Relaxed surfaces of Ta4AuC3 (P63/mmc)

Miller indices refer to the conventional cell with roughly a = 3.1 Å, c = 24.3 Å. A slab's termination, or an adsorbate's site, needn't be the most stable one. Unless it was free, the lattice is the bulk crystal's, which may come from another functional.

A (0001) slab with Au beyond the crystal's formula (Au3C6Ta8), relaxed in r2SCAN:
17
Lattice="3.1354 0 0 -1.5677 2.7154 0 0 0 39.1841" pbc="T T F"
Au 0 1.81 7.551
Ta 0 0 9.732
C 1.568 0.905 10.91
Ta 0 1.81 12.197
C 0 0 13.528
Ta 1.568 0.905 14.858
C 0 1.81 16.141
Ta 0 0 17.322
Au 1.568 0.905 19.592
Ta 0 0 21.863
C 0 1.81 23.043
Ta 1.568 0.905 24.326
C 0 0 25.656
Ta 0 1.81 26.987
C 1.568 0.905 28.274
Ta 0 0 29.452
Au 0 1.81 31.633
